Relaxed crystal structures

KTiCl3 (Pnma), relaxed in r2SCAN+U+rVV10:
{"group": "Pnma", "cell": {"a": 7.114, "b": 9.985, "c": 6.946}, "sites": [["K", "4c", 0.0641, 0.25, 0.9836], ["Ti", "4b", 0, 0, 0.5], ["Cl", "4c", 0.4924, 0.25, 0.0802], ["Cl", "8d", 0.2982, 0.0384, 0.6982]]}

LiTiCl3 (R3c), relaxed in r2SCAN+U+rVV10:
{"group": "R3c", "cell": {"a": 6.367, "c": 17.359}, "sites": [["Li", "6a", 0, 0, 0.313], ["Ti", "6a", 0, 0, 0.0074], ["Cl", "18b", 0.0161, 0.3532, 0.0808]]}

RbTiCl3 (R-3c), relaxed in r2SCAN+U+rVV10:
{"group": "R-3c", "cell": {"a": 7.212, "c": 17.295}, "sites": [["Rb", "6a", 0, 0, 0.25], ["Ti", "6b", 0, 0, 0], ["Cl", "18e", 0.545, 0, 0.25]]}
